Relaxed structures: amorphous Co72B12P11Cr5

A learned potential made each cell by melting and quenching, and DFT then relaxed it at 0 K.

A cell of the glass, with its volume free (B12Co71Cr5P11), relaxed in r2SCAN:
99
Lattice="10.0703 0 0 0 10.0703 0 0 0 10.0703" pbc="T T T"
Co 2.286 4.592 0.003
Co 9.886 4.565 0.156
B 8.006 9.915 0.201
B 3.19 2.707 0.301
Co 7.126 4.782 0.258
B 1.141 0.178 0.422
Co 8.545 2.657 0.386
P 5.384 6.088 0.606
P 9.465 6.657 0.562
Co 9.709 8.883 0.582
Co 0.859 2.348 0.766
Co 7.393 7.324 0.818
Co 4.74 3.887 0.852
B 9.416 0.788 1.098
Co 2.779 0.983 1.232
Co 6.848 1.002 1.23
P 4.798 9.879 1.413
Co 1.74 8.219 1.743
Co 1.087 5.737 1.962
Co 3.578 5.732 1.958
Co 2.57 3.414 2.121
Co 5.054 7.823 2.076
B 0.503 3.801 2.268
Co 8.676 4.794 2.27
Cr 4.724 1.879 2.438
Co 6.851 3.271 2.421
Co 0.844 0.42 2.519
Co 9.155 2.186 2.575
Co 6.292 5.666 2.568
Co 9.315 7.403 2.596
Co 8.488 9.845 2.703
P 7.164 8.003 2.94
B 2.492 1.503 3.066
Co 3.433 9.607 3.133
P 4.688 4.123 3.213
B 7.243 1.425 3.261
P 3.129 7.382 3.305
Co 5.982 9.909 3.305
B 0.317 9.09 3.747
Co 2.303 4.899 3.949
Co 1.002 2.703 3.967
Co 1.064 7.16 4.069
Co 9.995 4.926 4.177
Co 7.865 6.273 4.293
Co 3.439 2.675 4.382
Co 4.499 6.035 4.436
Co 5.803 2.12 4.6
Co 8.399 2.896 4.624
Co 6.506 4.372 4.645
Co 9.674 0.77 4.748
Co 2.017 0.512 4.788
Co 8.694 8.491 4.761
Cr 5.917 8.089 4.986
Co 4.429 0.197 5.235
Co 7.332 0.445 5.25
Co 3.245 8.136 5.356
B 2.284 3.757 5.628
B 6.174 5.989 5.696
P 9.902 6.516 5.853
Cr 0.804 8.714 5.979
Co 2.143 5.947 6.077
Co 0.357 3.37 6.181
Co 4.448 4.285 6.156
Co 8.445 4.818 6.179
Co 3.08 1.888 6.548
Co 6.975 2.836 6.586
B 2.52 9.818 6.611
Cr 7.709 7.189 6.668
P 5.572 1.224 6.826
P 8.877 1.811 6.889
Co 4.633 6.715 6.854
Co 0.893 1.032 6.951
Co 8.811 9.682 6.981
Cr 6.107 9.066 7.186
Co 6.427 4.948 7.476
Co 2.475 3.822 7.642
Co 2.739 8.04 7.686
Co 0.344 5.186 7.821
Co 4.009 0.117 7.865
Co 9.953 7.566 7.929
Co 4.785 2.833 8.134
P 2.554 5.933 8.228
Co 8.345 3.655 8.336
B 4.551 8.31 8.474
Co 7.091 1.117 8.642
Co 0.484 2.931 8.56
Co 1.099 9.418 8.556
Co 4.482 5.057 8.723
Co 8.326 5.996 8.761
Co 6.106 6.982 8.778
Co 8.029 8.577 8.812
Co 2.311 1.508 8.956
Co 9.531 0.857 9.108
Co 1.33 7.029 9.71
Co 5.905 9.19 9.758
Co 4.734 1.385 9.939
Co 3.692 7.091 9.886
Co 3.079 9.263 9.871
P 6.386 2.763 10.065

A cell of the glass, with its volume free (B12Co73Cr5P11), relaxed in r2SCAN:
101
Lattice="10.1431 0 0 0 10.1431 0 0 0 10.1431" pbc="T T T"
Co 9.914 2.501 0.095
Co 5.03 7.613 0.187
Co 1.517 4.361 0.304
B 4.679 1.471 0.436
Co 3.985 3.444 0.403
P 0.157 0.43 0.626
Co 1.218 6.752 0.911
B 2.998 7.729 0.9
Co 3.536 9.824 0.852
Co 1.997 1.689 1.047
B 9.601 4.298 0.96
Co 5.619 5.071 1.081
Co 6.393 2.457 1.306
Co 8.235 0.885 1.379
B 8.49 2.933 1.504
Co 8.888 6.062 1.468
Co 6.795 9.024 1.502
Co 9.482 8.711 1.639
B 5.246 0.146 1.655
P 6.599 6.92 1.707
Co 3.447 5.756 1.807
B 0.507 5.236 2.124
Co 1.652 9.179 2.124
P 2.664 3.513 2.231
Co 4.221 1.899 2.303
Co 0.42 3.249 2.348
Cr 4.422 8.096 2.549
Co 7.26 4.455 2.65
B 2.372 7.257 2.611
Cr 0.018 0.893 2.963
P 8.136 9.652 3.143
Co 6.28 0.763 3.248
Co 0.462 6.933 3.247
B 5.974 2.754 3.315
Co 4.527 4.137 3.332
Co 8.135 2.427 3.424
Co 8.112 7.154 3.377
Co 3.568 0.108 3.532
Co 5.78 6.208 3.517
Co 1.817 4.861 3.742
Co 9.395 4.833 3.83
Co 2.021 2.143 4.033
B 1.534 0.081 4.183
B 10.101 2.732 4.197
Co 6.358 8.562 4.163
Co 2.101 8.326 4.331
Co 9.871 8.959 4.335
Co 3.497 6.348 4.484
Co 4.424 2.083 4.647
B 9.373 6.566 4.833
P 4.21 8.524 4.889
Co 7.917 0.156 5.228
P 5.181 5.057 5.234
Co 7.448 5.375 5.195
Co 5.37 0.159 5.421
Co 6.695 2.225 5.426
Co 0.286 1.191 5.58
Co 8.74 3.304 5.616
Co 0.9 3.786 5.641
Co 3.288 3.752 5.671
Co 8.071 7.714 5.819
Co 2.812 0.143 5.886
P 1.84 5.844 6
Co 5.592 7.2 6.067
Co 0.492 7.588 6.074
B 6.692 9.062 6.302
Co 9.515 5.437 6.625
Co 2.989 7.81 6.566
Co 5.594 3.762 6.83
Co 2.11 2.079 6.915
Co 4.504 1.678 6.995
Co 3.866 5.593 7.031
Co 9.293 9.458 6.976
Co 8.556 1.537 7.066
Co 6.598 0.606 7.509
Co 7.195 5.931 7.477
P 1.53 9.168 7.521
Co 4.602 9.464 7.568
Cr 10.029 3.146 7.84
Co 7.65 3.669 7.767
Co 1.706 4.562 7.871
Co 8.955 7.4 7.994
Co 6.647 8.299 8.143
Co 3.706 3.547 8.242
P 4.71 7.19 8.194
Cr 1.259 6.791 8.346
Co 0.424 0.794 8.369
Cr 5.537 5.003 8.916
Co 3.456 1.043 9.013
Co 5.744 2.479 9.026
P 1.792 2.562 9.126
Co 3.062 8.396 9.071
Co 9.541 5.231 9.198
Co 7.91 1.682 9.308
Co 8.283 9.443 9.467
Co 3.272 5.826 9.552
Co 5.83 0.022 9.711
Co 0.854 8.896 9.726
Co 7.301 6.601 9.788
P 9.493 7.379 10.02
Co 7.665 4.081 10.142

A cell of the glass, with its volume free (B12Co71Cr5P11), relaxed in r2SCAN:
99
Lattice="10.0771 0 0 0 10.0771 0 0 0 10.0771" pbc="T T T"
Co 4.151 0.484 0.047
Co 9.556 7.087 0.234
P 3.694 5.9 0.341
Co 6.769 0.841 0.408
Co 5.602 6.884 0.48
P 1.223 8.358 0.597
Co 1.05 3.552 0.739
Co 3.498 8.205 0.743
P 5.652 9.072 0.779
B 5.107 2.146 0.87
Co 9.195 9.394 1.016
Co 1.68 6.112 1.09
Co 1.528 0.365 1.152
Co 8.68 2.687 1.26
Co 4.712 4.155 1.263
Co 3.1 2.196 1.448
Co 9.189 5.093 1.455
B 9.794 1.115 1.703
Co 7.689 7.307 1.851
Co 6.744 5.085 2.073
Co 6.577 2.542 2.226
Co 5.048 0.594 2.32
Co 4.116 6.299 2.508
Co 2.686 4.178 2.613
Co 0.115 7.208 2.711
Co 5.49 8.159 2.704
Co 7.386 9.991 2.662
Co 0.904 2.374 2.805
B 8.239 3.845 2.847
Co 2.459 8.416 2.816
P 0.603 4.876 3.004
B 5.078 4.606 3.194
Cr 0.321 9.808 3.27
Cr 2.721 0.796 3.379
Co 4.432 2.716 3.382
Co 8.681 1.877 3.501
P 8.622 8.383 3.562
Co 2.138 6.227 3.699
Cr 8.374 5.812 3.863
B 5.661 9.782 4.007
Co 5.835 6.203 4.233
Co 6.807 3.788 4.31
Co 6.369 1.488 4.364
B 1.177 7.88 4.367
Co 9.799 3.752 4.638
Co 4.134 8.617 4.573
Co 6.843 8.235 4.728
Co 3.745 4.858 4.751
Co 2.301 2.866 4.86
Co 0.418 1.334 5.049
Co 8.243 0.118 5.081
B 4.858 3.157 5.231
Co 1.957 9.496 5.186
Co 0.32 6.154 5.286
Co 4.018 1.228 5.432
B 8.004 4.554 5.711
Co 2.662 7.148 5.775
Cr 9.697 8.344 5.853
Co 8.352 2.543 6.051
Co 5.769 9.875 6.11
Co 5.692 4.837 6.233
Co 7.616 6.436 6.153
Co 1.786 4.636 6.31
B 0.558 2.801 6.413
Co 5.259 7.401 6.453
Co 6.041 2.314 6.555
B 7.416 0.806 6.767
Co 3.606 9.18 6.882
Co 2.129 1.329 6.996
Co 3.801 3.385 7.027
Co 9.61 4.637 6.992
P 3.708 5.653 6.975
Co 9.505 0.727 7.198
Co 7.565 8.76 7.187
P 1.192 9.44 7.189
B 9.429 2.668 7.808
Co 7.344 4.338 7.77
Cr 1.337 6.998 7.81
Co 4.481 1.114 7.872
Co 8.92 6.661 8.066
B 5.624 3.168 8.241
P 6.561 6.796 8.175
Co 1.247 3.167 8.325
Co 7.627 2.034 8.395
Co 3.815 7.297 8.473
Co 5.386 9.058 8.514
Co 9.883 8.823 8.706
Co 2.615 5.02 8.812
Co 5.14 5.104 8.794
P 8.206 0.064 8.977
Co 2.34 9.385 8.999
P 0.515 5.328 9.338
P 2.19 1.523 9.426
Co 3.945 2.935 9.375
Co 9.063 3.837 9.392
Co 9.901 1.445 9.638
Co 7.448 8.26 9.686
Co 7.532 5.709 9.928
Co 6.582 3.407 10.012

A cell of the glass, with its volume free (B12Co73Cr5P11), relaxed in r2SCAN:
101
Lattice="10.1264 0 0 0 10.1264 0 0 0 10.1264" pbc="T T T"
Co 8.517 8.579 0.016
Co 3.193 0.218 0.142
B 7.003 0.313 0.215
Co 7.391 2.299 0.744
Co 8.889 4.401 0.681
P 0.924 1.237 0.85
Co 2.243 6.432 0.918
Co 0.609 9.257 0.878
Co 6.238 4.953 1.011
Co 1.108 4.255 1.144
Co 9.958 6.592 1.051
Co 3.652 4.141 1.258
B 3.891 2.01 1.442
Cr 4.413 8.045 1.361
Co 5.282 0.474 1.634
Co 6.755 8.693 1.662
Cr 8.408 0.208 1.904
Co 9.705 2.532 1.977
Co 7.678 6.573 2.038
Co 5.59 2.796 2.205
Co 2.691 9.896 2.309
P 1.412 7.967 2.447
Co 2.097 2.285 2.462
P 7.728 3.932 2.514
P 4.445 5.792 2.45
Co 9.336 8.136 2.834
Co 9.606 5.068 2.973
Co 0.453 0.327 3.082
B 0.808 3.588 3.205
Cr 2.05 5.29 3.232
Co 7.746 1.965 3.344
P 4.462 9.334 3.381
Co 3.287 7.428 3.457
Co 3.961 3.668 3.625
Co 6.236 5.094 3.567
B 7.538 8.6 3.628
Co 5.773 7.572 3.777
Co 6.31 0.213 3.888
Co 3.895 1.318 4.006
B 1.825 1.133 4.22
Co 0.745 7.08 4.39
Co 8.716 9.999 4.406
Co 7.967 6.659 4.51
Cr 9.87 2.201 4.595
Co 5.856 2.741 4.607
Cr 2.169 9.222 4.596
Co 8.147 4.025 4.799
Co 4.255 5.608 4.818
Co 2.007 3.007 4.913
P 9.887 5.348 5.124
Co 4.398 8.986 5.642
Co 7.525 1.539 5.708
Co 6.898 9.05 5.738
Co 2.121 5.038 5.862
B 0.89 8.276 5.913
Co 0.463 0.166 5.966
Co 6.251 4.592 5.983
Co 2.917 7.213 5.997
Co 2.78 0.994 6.146
Co 6.044 6.87 6.089
Co 9.049 8.141 6.127
Co 5.286 0.957 6.232
Co 4.101 3.303 6.155
B 0.899 2.168 6.538
B 8.584 10.105 6.52
B 8.046 3.27 6.653
Co 10.016 3.934 6.708
Co 8.231 5.658 6.93
Co 0.649 6.54 6.903
P 4.263 5.457 7.026
Co 9.261 1.72 7.429
Co 2.047 8.877 7.385
B 5.66 9.255 7.366
Co 6.208 2.729 7.454
Co 1.946 3.513 7.768
Co 4.582 7.576 7.89
P 3.654 2.037 7.996
Co 7.107 7.964 8.01
Co 3.937 10.046 8.019
Co 7.174 0.416 8.059
Co 1.468 1.071 8.231
P 9.174 7.27 8.176
Co 9.751 9.468 8.193
Co 6.149 5.506 8.307
Co 2.548 6.024 8.303
Co 8.237 3.745 8.577
Co 4.173 4.005 8.731
Co 0.3 5.181 9.013
Co 0.862 7.532 9.249
B 1.468 9.447 9.233
Co 0.194 2.906 9.457
P 6.24 3.576 9.49
Co 3.088 8.157 9.493
Co 8.059 6.124 9.594
Co 5.557 9.298 9.556
Co 9.028 0.982 9.73
Co 5.101 1.692 9.707
B 2.41 4.58 9.703
Co 2.548 2.507 10.048
Co 4.365 6.08 10.027
P 6.238 7.245 10.066
